Relaxed structures from a DFT study of the I2 stacking fault on (0001) in a random wurtzite Al0.833In0.167N alloy

They can include metastable forms and reference structures, such as a clean host or a free molecule. Learned potentials proposed many of the starting structures, and made any amorphous part.

The alloy (Al60In12N72), relaxed in r2SCAN:
144
Lattice="9.5284 -5.5012 0 0 11.0025 0 0 1.8337 15.3742" pbc="T T T"
In 3.154 -1.791 0.216
Al 1.534 1.027 0.246
In 6.413 -1.859 0.306
Al 7.982 0.933 0.266
Al 4.777 0.998 0.321
Al 0.001 3.674 0.348
Al 3.19 3.672 0.338
Al 6.359 3.661 0.307
Al 9.454 3.654 0.275
Al 4.819 6.293 0.303
Al 1.524 6.366 0.349
Al 7.949 6.381 0.289
N 1.566 1.156 2.137
N 7.923 0.862 2.179
N 9.375 3.556 2.165
N 3.181 3.722 2.245
N 1.403 6.341 2.219
N 4.976 6.311 2.181
N 7.983 6.418 2.214
N 9.481 -1.823 2.254
N 4.759 0.939 2.253
N 6.35 3.651 2.252
N 3.335 9.274 2.294
N 6.396 -1.856 2.432
Al 9.514 -3.61 2.848
Al 6.386 1.801 2.77
Al 3.162 1.903 2.812
Al 1.535 4.568 2.845
Al 4.773 4.568 2.845
Al 7.94 4.592 2.813
Al 4.835 -0.896 2.921
Al 7.956 -0.908 2.909
Al 9.444 1.791 2.856
In 3.202 7.271 2.869
Al 6.417 7.298 2.889
In 1.537 10.165 2.872
N 6.531 1.703 4.626
N 3.018 1.929 4.709
N 4.595 4.689 4.75
N 8.154 4.691 4.715
N 4.777 -1.114 4.793
N 7.961 -0.937 4.822
N 0.01 1.875 4.774
N 1.52 4.629 4.766
N 0.011 7.336 4.779
N 6.369 7.287 4.79
N 3.142 7.34 4.997
N 1.639 10.123 5
In 6.389 3.677 5.337
Al 6.387 -1.886 5.403
In 4.75 0.904 5.424
Al 7.998 0.874 5.419
Al 1.553 0.966 5.448
Al 0 3.677 5.415
Al 3.064 3.714 5.351
Al 1.562 6.422 5.437
Al 4.754 6.469 5.437
Al 7.986 6.465 5.368
Al 0.069 9.15 5.41
Al 3.195 9.153 5.502
N 2.981 3.592 7.245
N 6.376 -1.82 7.323
N 9.52 -1.821 7.347
N 7.949 0.877 7.346
N 1.587 6.417 7.346
N 4.778 6.6 7.32
N 7.943 6.576 7.257
N 0.153 9.048 7.282
N 1.575 0.93 7.369
N 6.35 3.448 7.426
N 3.209 9.202 7.411
N 4.758 0.874 7.549
Al 9.523 -3.639 7.94
Al 7.941 -0.94 7.944
Al 3.162 1.841 7.949
Al 1.54 4.618 7.931
Al 6.374 7.387 7.949
Al 1.603 10.085 7.911
Al 4.812 -0.967 7.995
In 4.691 4.593 8.006
In 8.005 4.594 8.037
Al 0 7.29 7.951
Al 3.157 7.377 7.956
Al 6.375 1.721 8.072
N 9.383 -3.77 9.845
N 3.343 1.985 9.809
N 1.588 4.812 9.842
N 1.414 10.03 9.816
N 4.946 -1.058 9.896
N 7.948 -0.964 9.874
N 9.463 1.827 9.872
N 6.373 7.271 9.879
N 3.167 7.366 9.906
N 6.386 1.783 9.993
N 4.784 4.625 10.122
N 7.91 4.548 10.158
Al 1.511 8.239 10.442
Al 7.908 -2.785 10.515
In 3.194 -0.011 10.508
Al 9.47 0.018 10.474
Al 4.815 8.164 10.497
Al 6.405 -0.054 10.568
Al 7.932 2.716 10.61
In 1.555 2.819 10.557
Al 4.845 2.791 10.59
Al 6.365 5.508 10.644
Al 9.483 5.48 10.589
Al 3.195 5.558 10.563
N 1.395 8.342 12.312
N 9.329 -0.108 12.365
N 4.922 8.104 12.396
N 7.953 -2.793 12.451
N 6.324 -0.038 12.506
N 7.913 2.734 12.525
N 4.801 2.789 12.495
N 3.311 5.431 12.458
N 0 11.047 12.51
N 6.403 5.481 12.555
N 3.151 0.221 12.661
N 1.57 2.831 12.698
Al 6.385 -1.899 13.068
Al 9.45 -1.83 13.132
Al 7.912 0.911 13.091
Al 4.809 1.005 13.098
Al 9.468 3.71 13.099
Al 4.831 6.348 13.134
In 1.525 6.374 13.107
Al 7.94 6.421 13.136
In 3.194 9.127 13.087
Al 1.508 1.005 13.184
Al 3.227 3.668 13.161
Al 6.37 3.67 13.153
N 4.828 1.138 14.944
N 9.454 -1.774 15.042
N 8.128 1.008 14.966
N 4.771 6.343 15.049
N 6.351 8.972 14.958
N 0.026 9.186 15.013
N 1.364 1.051 15.065
N 3.185 3.704 15.075
N 6.386 3.688 15.082
N 7.91 6.408 15.054
N 1.591 6.379 15.232
N 3.18 8.939 15.217

The alloy (Al60In12N72), relaxed in r2SCAN:
144
Lattice="9.5284 -5.5012 0 0 11.0025 0 1.5881 -0.9169 15.3704" pbc="T T T"
In 3.15 -1.78 0.221
Al 1.536 1.023 0.244
In 6.416 -1.84 0.313
Al 9.531 -1.82 0.341
Al 7.978 0.937 0.268
Al 4.778 0.997 0.321
Al 3.194 3.671 0.336
Al 6.361 3.658 0.31
Al 9.448 3.656 0.276
Al 4.824 6.299 0.31
Al 7.954 6.384 0.292
Al 1.518 6.367 0.351
N 1.567 1.151 2.132
N 7.984 -4.587 2.217
N 9.477 -1.821 2.248
N 7.919 0.863 2.179
N 9.374 3.556 2.165
N 3.18 3.722 2.242
N 1.397 6.339 2.222
N 4.976 6.312 2.19
N 3.334 -1.726 2.301
N 4.759 0.939 2.254
N 6.351 3.651 2.256
N 6.394 -1.852 2.438
Al 9.516 -3.61 2.842
Al 6.385 1.802 2.774
Al 3.158 1.903 2.808
Al 1.532 4.565 2.841
Al 4.771 4.569 2.845
Al 7.941 4.592 2.817
Al 6.418 -3.704 2.893
Al 4.834 -0.894 2.929
Al 7.955 -0.906 2.912
In 1.533 -0.837 2.876
Al 9.441 1.791 2.857
In 3.197 7.27 2.872
N 6.531 1.707 4.631
N 3.007 1.932 4.701
N 4.589 4.692 4.749
N 8.161 4.688 4.72
N 9.542 -3.628 4.767
N 4.778 -1.106 4.804
N 7.959 -0.934 4.822
N 9.537 1.831 4.779
N 1.515 4.622 4.759
N 6.372 7.289 4.798
N 1.639 -0.882 5.002
N 3.135 7.336 5.01
Al 3.059 3.714 5.349
In 6.385 3.686 5.329
Al 7.996 -4.537 5.366
Al 6.389 -1.881 5.409
Al 9.521 -1.829 5.411
In 4.738 0.923 5.417
Al 7.997 0.875 5.425
Al 9.604 3.639 5.417
Al 1.55 6.405 5.437
Al 4.755 6.469 5.441
Al 1.552 0.962 5.453
Al 3.194 9.155 5.502
N 2.976 3.595 7.242
N 7.97 -4.426 7.254
N 6.375 -1.81 7.334
N 9.5 -1.834 7.334
N 9.703 3.524 7.292
N 1.565 6.371 7.344
N 4.783 6.604 7.33
N 3.218 -1.802 7.41
N 1.577 0.916 7.375
N 7.945 0.882 7.356
N 6.347 3.478 7.417
N 4.737 0.93 7.537
Al 6.401 -3.618 7.933
Al 1.515 4.57 7.944
Al 3.124 7.359 7.911
Al 1.616 10.068 7.934
Al 9.543 -3.638 7.955
Al 4.809 -0.914 7.96
Al 7.943 -0.936 7.965
Al 9.537 1.771 7.977
Al 3.134 1.861 7.978
In 4.681 4.598 8.016
In 8.025 4.59 8.013
Al 6.373 1.749 8.053
N 4.953 -0.83 9.823
N 6.534 7.199 9.85
N 2.99 7.253 9.816
N 1.443 9.998 9.846
N 9.541 -3.706 9.881
N 7.965 -0.954 9.911
N 9.482 1.791 9.911
N 3.184 2.078 9.871
N 1.527 4.573 9.871
N 6.395 1.84 9.955
N 7.969 4.531 10.126
N 4.753 4.632 10.157
Al 7.989 -2.784 10.529
Al 9.509 -0.016 10.533
In 3.17 0.055 10.539
Al 1.536 2.773 10.488
Al 3.072 5.49 10.508
Al 1.504 8.217 10.518
In 4.765 8.198 10.517
Al 6.438 0.027 10.552
Al 7.96 2.708 10.608
Al 4.824 2.772 10.571
Al 6.411 5.453 10.6
Al 9.528 5.488 10.58
N 1.4 2.648 12.373
N 2.962 5.594 12.363
N 7.914 -2.774 12.48
N 6.392 0.032 12.464
N 9.49 0 12.466
N 4.938 2.65 12.459
N 7.996 2.704 12.526
N 6.514 5.386 12.478
N 9.559 5.479 12.496
N 1.56 8.288 12.461
N 4.73 -2.539 12.664
N 3.165 0.075 12.686
Al 9.505 -1.824 13.066
Al 6.392 -1.749 13.081
Al 1.528 0.929 13.144
Al 7.952 0.91 13.138
In 3.144 3.61 13.096
Al 6.439 3.597 13.135
Al 9.522 3.671 13.122
In 4.763 6.377 13.123
Al 7.988 6.378 13.096
Al 1.502 6.467 13.095
Al 3.079 -1.755 13.161
Al 4.825 0.898 13.159
N 9.717 -1.731 14.948
N 6.414 -1.61 14.931
N 11.051 -4.52 15.048
N 6.366 3.593 15.05
N 9.493 3.657 15.045
N 7.947 6.24 14.981
N 1.601 6.441 15.01
N 2.943 9.3 15.047
N 4.776 0.949 15.072
N 7.972 0.935 15.07
N 3.185 3.63 15.224
N 4.765 6.195 15.246

The alloy (Al60In12N72), relaxed in r2SCAN:
144
Lattice="9.5284 -5.5012 0 0 11.0025 0 -1.5881 -0.9169 15.3734" pbc="T T T"
In 3.152 -1.78 0.22
Al 1.537 1.028 0.243
Al 7.945 -4.62 0.291
In 6.406 -1.842 0.304
Al 7.979 0.931 0.268
Al 4.776 1 0.315
Al 0.002 3.68 0.346
Al 3.193 3.674 0.335
Al 6.356 3.657 0.309
Al 9.449 3.65 0.278
Al 4.814 6.295 0.308
Al 1.519 6.363 0.354
N 1.568 1.154 2.135
N 7.983 -4.587 2.217
N 4.758 0.937 2.243
N 7.921 0.863 2.18
N 3.18 3.721 2.239
N 1.398 6.337 2.224
N 4.975 6.307 2.188
N -0.153 9.056 2.171
N 3.335 -1.727 2.298
N 6.35 3.649 2.256
N -0.048 3.683 2.253
N 6.393 -1.854 2.427
Al 6.38 1.797 2.767
Al -0.014 1.893 2.842
Al 3.164 1.902 2.808
Al 1.538 4.566 2.848
Al 4.769 4.563 2.844
Al 7.942 4.593 2.82
Al 6.419 -3.704 2.888
Al 4.836 -0.892 2.922
Al 7.952 -0.909 2.907
In 1.536 -0.836 2.875
Al -0.085 7.292 2.863
In 3.198 7.269 2.866
N 6.517 1.694 4.62
N 3.021 1.93 4.702
N 4.59 4.677 4.746
N 8.163 4.695 4.731
N 6.377 -3.712 4.792
N 4.779 -1.108 4.79
N 7.952 -0.935 4.816
N 0.01 1.884 4.768
N 1.528 4.627 4.767
N 0.014 7.337 4.794
N 1.649 -0.879 5.005
N 3.145 7.327 4.998
In 6.387 3.67 5.315
Al 7.995 -4.525 5.381
Al 6.379 -1.881 5.412
In 4.739 0.903 5.445
Al 7.988 0.875 5.41
Al 1.553 0.975 5.438
Al -0.004 3.692 5.401
Al 3.063 3.702 5.367
Al 4.765 6.455 5.42
Al 0.084 9.153 5.426
Al 3.208 -1.861 5.492
Al 1.566 6.41 5.451
N 7.967 -4.396 7.285
N 6.351 -1.809 7.341
N 7.93 0.888 7.325
N 1.565 0.95 7.345
N 2.978 3.568 7.272
N -0.022 3.726 7.315
N 4.811 6.563 7.292
N 0.192 9.06 7.313
N 3.234 -1.836 7.39
N 6.353 3.436 7.397
N 1.595 6.395 7.374
N 4.731 0.879 7.572
Al 1.671 -0.889 7.882
Al 7.92 -0.92 7.933
Al 0.022 1.936 7.929
Al -0.01 7.284 7.928
Al 3.202 7.337 7.927
Al 6.368 -3.612 7.951
Al 4.78 -0.959 8.037
Al 3.132 1.82 8.012
Al 1.538 4.589 7.963
In 4.703 4.568 8.004
In 8.001 4.593 7.992
Al 6.36 1.721 8.067
N 1.769 -0.783 9.764
N 0.011 2.075 9.837
N 3.344 7.204 9.849
N -0.182 7.264 9.823
N 6.365 -3.718 9.881
N 7.882 -0.931 9.862
N 3.199 1.877 9.919
N 1.586 4.624 9.909
N 4.794 -0.971 9.961
N 6.326 1.771 9.982
N 4.774 4.53 10.122
N 7.81 4.492 10.099
Al -0.078 5.477 10.45
Al 4.806 -2.801 10.542
Al 7.89 -2.734 10.473
Al 3.261 0.053 10.525
Al 1.64 2.805 10.515
In 1.592 8.243 10.489
Al 6.344 -0.038 10.569
In 0.029 0.093 10.593
Al 4.781 2.71 10.609
Al 7.87 2.687 10.602
Al 3.202 5.448 10.554
Al 6.321 5.491 10.627
N -0.197 5.58 12.318
N 7.75 -2.862 12.364
N 3.212 0.048 12.447
N 1.752 2.671 12.416
N 3.305 5.385 12.443
N 4.729 -2.784 12.489
N 6.322 -0.017 12.492
N 4.815 2.704 12.528
N 7.919 2.762 12.524
N 6.355 5.478 12.535
N 1.548 8.484 12.644
N -0.008 0.089 12.727
Al 6.324 -1.84 13.073
Al 3.212 -1.737 13.069
Al 4.78 0.908 13.139
Al 7.871 0.94 13.106
In -0.038 3.608 13.091
Al 3.252 3.601 13.12
Al 6.341 3.662 13.142
In 1.576 6.397 13.111
Al 4.781 6.369 13.101
Al 7.867 -4.573 13.158
Al 1.652 0.92 13.157
Al -0.097 9.254 13.179
N 3.232 -1.605 14.92
N 6.538 -1.74 14.954
N 7.961 0.927 15.018
N 3.185 3.593 15.041
N 4.754 6.234 14.984
N 7.868 -4.52 15.06
N 4.797 0.933 15.072
N 1.603 0.959 15.07
N 6.314 3.653 15.06
N -0.232 9.3 15.062
N 0.007 3.628 15.221
N 1.583 6.196 15.236

The alloy (Al60In12N72), relaxed in r2SCAN:
144
Lattice="9.5284 -5.5012 0 0 11.0025 0 1.5881 0.9169 15.3769" pbc="T T T"
In 3.148 -1.782 0.241
In 6.402 -1.827 0.274
Al 9.532 -1.816 0.337
Al 7.978 0.934 0.286
Al 1.526 1.025 0.281
Al 4.755 0.989 0.296
Al 6.349 3.646 0.329
Al 3.187 3.665 0.329
Al 9.458 3.658 0.276
Al 4.83 6.295 0.308
Al 7.95 6.383 0.294
Al 1.532 6.37 0.352
N 9.479 -1.82 2.249
N 4.753 0.931 2.237
N 7.922 0.861 2.187
N 1.563 1.149 2.158
N 9.384 3.56 2.168
N 3.182 3.713 2.238
N 1.41 6.339 2.223
N 4.98 6.307 2.188
N 7.983 6.42 2.215
N 6.348 3.645 2.264
N 3.335 9.273 2.312
N 6.391 -1.848 2.409
Al 6.38 1.794 2.767
Al 3.16 1.898 2.815
Al 1.537 4.565 2.841
Al 4.769 4.563 2.844
Al 7.942 4.594 2.81
Al 9.51 -3.607 2.851
Al 4.838 -0.897 2.927
Al 7.953 -0.909 2.905
Al 9.45 1.789 2.854
In 3.205 7.266 2.88
Al 6.418 7.305 2.883
In 1.539 10.163 2.897
N 6.529 1.701 4.621
N 3.011 1.924 4.709
N 4.589 4.683 4.747
N 8.16 4.697 4.711
N 9.535 -3.623 4.777
N 4.778 -1.113 4.803
N 7.956 -0.933 4.818
N 9.546 1.829 4.777
N 1.524 4.622 4.761
N 6.371 7.297 4.787
N 3.141 7.332 5.017
N 1.645 10.12 5.023
In 6.392 3.68 5.319
Al 6.389 -1.878 5.415
Al 9.525 -1.818 5.407
In 4.747 0.912 5.419
Al 8 0.88 5.416
Al 9.595 3.642 5.406
Al 3.061 3.704 5.356
Al 1.559 6.403 5.45
Al 4.765 6.46 5.432
Al 7.983 6.47 5.372
Al 1.545 0.968 5.463
Al 3.202 9.146 5.518
N 6.377 -1.791 7.341
N 9.508 -1.803 7.323
N 7.955 0.901 7.342
N 9.676 3.533 7.268
N 2.98 3.561 7.251
N 4.806 6.573 7.309
N 7.934 6.591 7.263
N 1.547 0.927 7.391
N 6.365 3.466 7.402
N 1.587 6.367 7.37
N 3.222 9.181 7.439
N 4.758 0.906 7.535
Al 9.491 -3.594 7.944
Al 7.955 -0.902 7.948
Al 3.176 7.317 7.929
Al 1.59 10.06 7.9
Al 4.812 -0.92 8.001
Al 3.149 1.816 7.978
Al 9.548 1.79 7.963
Al 1.539 4.554 7.966
In 4.692 4.561 8
In 8.013 4.603 8.028
Al 6.368 7.414 7.957
Al 6.383 1.751 8.056
N 9.314 -3.549 9.84
N 3.199 7.106 9.83
N 1.378 9.988 9.77
N 7.98 -0.865 9.868
N 4.938 -0.844 9.888
N 9.52 1.827 9.877
N 3.308 1.893 9.852
N 1.589 4.536 9.902
N 6.336 7.358 9.884
N 6.404 1.84 9.963
N 4.772 4.529 10.117
N 7.897 4.596 10.146
Al 6.446 -1.803 10.484
Al 9.504 -1.791 10.513
In 1.522 0.948 10.528
Al 4.817 0.943 10.517
Al 7.971 0.93 10.518
Al 1.563 6.384 10.456
Al 4.814 6.367 10.499
In 3.174 9.131 10.49
Al 3.172 3.63 10.563
Al 6.347 3.626 10.642
Al 9.465 3.619 10.588
Al 7.876 6.448 10.576
N 6.56 -1.715 12.396
N 7.974 0.962 12.437
N 4.951 6.318 12.364
N 1.468 6.541 12.355
N 9.554 -1.801 12.455
N 4.737 0.892 12.456
N 3.144 3.438 12.451
N 9.486 3.681 12.516
N 7.949 6.424 12.487
N 6.35 3.602 12.555
N 3.019 9.285 12.621
N 1.501 0.932 12.657
Al 9.534 0.044 13.042
Al 6.395 0.08 13.001
Al 8.003 -2.758 13.066
Al 3.106 0.083 13.147
Al 1.534 2.749 13.146
Al 4.762 2.693 13.126
Al 7.942 2.738 13.143
Al 6.418 5.435 13.119
In 3.157 5.465 13.091
Al 1.514 8.287 13.13
In 4.831 8.275 13.111
Al 9.477 5.49 13.154
N 9.718 0.11 14.939
N 6.379 0.219 14.866
N 2.97 0.147 15.047
N 6.364 5.423 15.047
N 7.948 8.075 14.961
N 1.601 8.26 15.043
N 11.055 -2.69 15.058
N 4.739 2.774 15.055
N 7.965 2.757 15.083
N 9.477 5.477 15.077
N 3.187 5.47 15.228
N 4.782 8.037 15.242

The alloy (Al60In12N72), relaxed in r2SCAN:
144
Lattice="9.5284 -5.5012 0 0 11.0025 0 -1.5881 0.9169 15.376" pbc="T T T"
In 3.148 -1.781 0.226
In 6.418 -1.839 0.297
Al 7.98 0.935 0.277
Al 1.534 1.009 0.267
Al 4.763 1.008 0.328
Al 9.455 3.649 0.275
Al 0.01 3.674 0.323
Al 3.191 3.674 0.332
Al 6.358 3.659 0.315
Al 4.834 6.299 0.305
Al 7.972 6.377 0.297
Al 1.53 6.365 0.353
N 1.564 1.14 2.147
N 7.992 -4.585 2.218
N 7.922 0.863 2.182
N -0.048 3.676 2.24
N 3.18 3.718 2.238
N 1.405 6.336 2.224
N 4.977 6.31 2.185
N -0.147 9.058 2.166
N 3.331 -1.728 2.304
N 4.754 0.943 2.259
N 6.351 3.652 2.256
N 6.394 -1.849 2.425
Al 6.385 1.801 2.771
Al 3.156 1.902 2.814
Al 1.534 4.564 2.841
Al 4.768 4.567 2.84
Al 7.945 4.594 2.813
Al 6.42 -3.699 2.88
Al 4.835 -0.895 2.925
Al 7.955 -0.909 2.906
In 1.537 -0.844 2.899
Al -0.013 1.891 2.851
Al -0.081 7.289 2.857
In 3.202 7.268 2.877
N 6.533 1.707 4.627
N 3.004 1.927 4.707
N 4.584 4.687 4.738
N 8.161 4.695 4.714
N 4.776 -1.109 4.801
N 7.957 -0.929 4.818
N 0.007 1.877 4.779
N 1.52 4.621 4.762
N 0.017 7.331 4.781
N 6.368 7.297 4.781
N 1.642 -0.882 5.026
N 3.138 7.335 5.016
In 6.383 3.689 5.315
Al 7.978 -4.53 5.367
Al 6.388 -1.878 5.411
In 4.742 0.919 5.412
Al 8.001 0.881 5.424
Al -0.008 3.684 5.408
Al 3.062 3.707 5.355
Al 1.558 6.403 5.45
Al 4.764 6.461 5.426
Al 0.067 9.142 5.415
Al 1.546 0.968 5.466
Al 3.203 9.149 5.516
N 2.985 3.566 7.249
N 7.919 -4.406 7.255
N 6.374 -1.79 7.339
N -0.031 3.693 7.324
N 4.803 6.576 7.298
N 0.15 9.031 7.283
N 3.228 -1.814 7.435
N 1.552 0.926 7.397
N 7.955 0.901 7.357
N 6.346 3.484 7.393
N 1.586 6.362 7.371
N 4.752 0.92 7.529
Al -0.044 1.894 7.928
Al 3.179 7.323 7.915
Al 1.6 10.058 7.908
Al 6.353 -3.586 7.965
Al 4.818 -0.904 7.994
Al 7.945 -0.909 7.963
Al 3.149 1.83 7.991
Al 6.376 1.769 8.04
Al 1.535 4.54 7.955
In 4.682 4.581 8.025
In 8.001 4.61 8.007
Al 0.027 7.284 7.978
N -0.226 1.905 9.809
N 3.201 7.118 9.801
N 1.406 9.972 9.787
N 7.964 -0.884 9.9
N 4.958 -0.806 9.873
N 3.31 1.924 9.878
N 6.403 1.881 9.932
N 1.574 4.494 9.878
N 0.011 7.305 9.91
N 6.303 7.36 9.903
N 4.759 4.569 10.147
N 7.887 4.605 10.12
Al 1.608 6.326 10.426
Al 6.411 -1.809 10.526
In 1.525 0.943 10.523
Al 7.943 0.938 10.494
Al 4.839 0.978 10.511
Al -0.037 3.647 10.486
In 3.227 9.134 10.482
Al 3.165 3.664 10.604
Al 6.336 3.657 10.639
Al 4.772 6.399 10.568
Al 7.849 6.45 10.566
Al -0.077 9.128 10.553
N 1.773 6.283 12.301
N 4.784 0.968 12.442
N 7.822 1.032 12.382
N -0.001 3.436 12.395
N 6.392 -1.807 12.46
N 3.159 3.608 12.525
N 4.781 6.428 12.484
N 7.865 6.438 12.481
N -0.147 9.252 12.456
N 3.377 -1.714 12.62
N 6.303 3.682 12.552
N 1.559 0.873 12.661
Al 6.353 0.039 13.045
Al 4.85 -2.77 13.111
Al 7.913 -2.771 13.096
Al 3.235 0.092 13.099
Al 4.756 2.748 13.143
Al 7.877 2.786 13.111
In -0.016 5.448 13.082
Al 3.244 5.438 13.097
Al 6.324 5.503 13.127
In 1.608 8.23 13.104
Al -0.103 11.047 13.113
Al 1.588 2.708 13.156
N 6.545 0.104 14.94
N 3.229 0.234 14.95
N 7.899 -2.706 15.022
N 7.965 2.76 15.026
N 3.189 5.43 15.031
N 4.798 8.062 14.995
N -0.226 11.127 15.015
N 1.57 2.788 15.073
N 4.788 2.768 15.084
N 6.319 5.485 15.054
N 0.014 5.467 15.218
N 1.598 8.031 15.239

The alloy (Al60In12N72), relaxed in r2SCAN:
144
Lattice="9.5284 -5.5012 0 0 11.0025 0 0 -1.8337 15.3777" pbc="T T T"
In 3.155 -1.778 0.22
In 6.429 -1.846 0.296
Al 7.989 0.941 0.266
Al 1.533 1.007 0.27
Al 4.781 0.99 0.32
Al 0.005 3.667 0.344
Al 6.354 3.651 0.313
Al 9.458 3.652 0.267
Al 4.819 6.295 0.297
Al 1.532 6.374 0.349
Al 7.946 6.369 0.3
Al 3.191 3.662 0.353
N 7.98 -4.589 2.22
N 7.926 0.864 2.175
N 1.564 1.138 2.151
N 9.383 3.557 2.159
N 1.409 6.344 2.22
N 4.972 6.309 2.18
N 9.478 -1.828 2.255
N 3.335 -1.729 2.296
N 4.763 0.933 2.253
N 6.351 3.647 2.254
N 3.182 3.713 2.255
N 6.396 -1.853 2.424
Al 6.388 1.798 2.769
Al 3.161 1.895 2.816
Al 1.535 4.566 2.84
Al 4.771 4.565 2.845
Al 7.943 4.59 2.811
Al 6.416 -3.703 2.884
Al 9.512 -3.615 2.852
Al 4.838 -0.899 2.922
Al 7.955 -0.908 2.907
In 1.54 -0.847 2.896
Al 9.45 1.79 2.854
In 3.203 7.271 2.878
N 6.534 1.707 4.622
N 3.009 1.924 4.712
N 4.592 4.687 4.748
N 8.16 4.696 4.712
N 6.37 -3.706 4.786
N 4.775 -1.113 4.797
N 7.957 -0.929 4.819
N 0.009 1.878 4.78
N 1.523 4.624 4.763
N 0.017 7.332 4.775
N 1.643 -0.883 5.024
N 3.139 7.333 5.013
In 6.391 3.683 5.324
Al 7.983 -4.53 5.371
Al 6.386 -1.876 5.409
Al 9.524 -1.815 5.409
In 4.75 0.913 5.412
Al 8.001 0.884 5.418
Al 3.063 3.707 5.356
Al 4.763 6.466 5.432
Al 0.065 9.141 5.408
Al 3.203 -1.857 5.517
Al 1.546 0.967 5.465
Al 1.558 6.406 5.451
N 7.934 -4.402 7.262
N 6.368 -1.785 7.333
N 9.504 -1.797 7.33
N 7.95 0.906 7.342
N 2.986 3.57 7.256
N 4.802 6.592 7.307
N 0.143 9.03 7.27
N 3.222 -1.822 7.433
N 1.552 0.925 7.396
N 6.362 3.474 7.407
N 1.583 6.374 7.372
N 4.759 0.91 7.528
Al 9.496 -3.592 7.941
Al 1.594 -0.953 7.896
Al 7.938 -0.896 7.945
Al 3.17 7.322 7.939
Al 6.368 -3.577 7.955
Al 4.805 -0.915 8
Al 3.157 1.821 7.977
Al 1.54 4.562 7.964
In 4.698 4.589 7.998
In 8.014 4.613 8.021
Al 0.011 7.288 7.972
Al 6.378 1.756 8.058
N 9.336 -3.55 9.84
N 1.387 -1.048 9.761
N 3.185 7.103 9.841
N 6.344 -3.627 9.881
N 7.939 -0.86 9.863
N 4.919 -0.834 9.885
N 9.497 1.811 9.894
N 3.323 1.905 9.855
N 1.589 4.541 9.899
N 6.394 1.856 9.966
N 4.797 4.592 10.115
N 7.905 4.617 10.137
In 3.178 -1.883 10.518
Al 6.41 -1.799 10.508
Al 9.479 -1.772 10.468
In 1.545 0.918 10.499
Al 4.824 0.943 10.539
Al 7.937 0.922 10.544
Al 3.207 3.661 10.522
Al 1.547 6.379 10.476
Al 4.819 6.425 10.53
Al 7.888 -4.534 10.573
Al 6.351 3.65 10.626
Al 9.454 3.614 10.573
N 6.385 -1.787 12.433
N 9.395 -1.711 12.364
N 3.319 3.523 12.378
N 1.433 6.52 12.395
N 4.96 6.545 12.435
N 7.96 -4.545 12.496
N 4.762 0.862 12.487
N 7.897 0.94 12.48
N 6.352 3.638 12.525
N 9.459 3.654 12.487
N 1.575 0.668 12.616
N 3.162 -1.881 12.658
Al 9.463 -5.55 13.142
Al 4.836 -2.678 13.066
Al 7.942 -2.704 13.06
Al 6.357 0.001 13.109
Al 9.467 0.051 13.072
In 1.534 2.716 13.147
Al 4.81 2.673 13.122
Al 7.908 2.737 13.128
In 3.203 5.516 13.062
Al 6.403 5.478 13.081
Al 1.498 8.296 13.108
Al 3.207 -0.055 13.187
N 8.142 -2.643 14.95
N 4.832 -2.537 14.922
N 4.768 2.667 15.049
N 6.359 5.313 14.972
N 0.029 5.518 14.999
N 1.369 8.376 15.011
N 9.46 -5.471 15.06
N 3.179 0.023 15.101
N 6.385 0.015 15.06
N 7.903 2.725 15.055
N 3.185 5.291 15.205
N 1.598 2.715 15.269
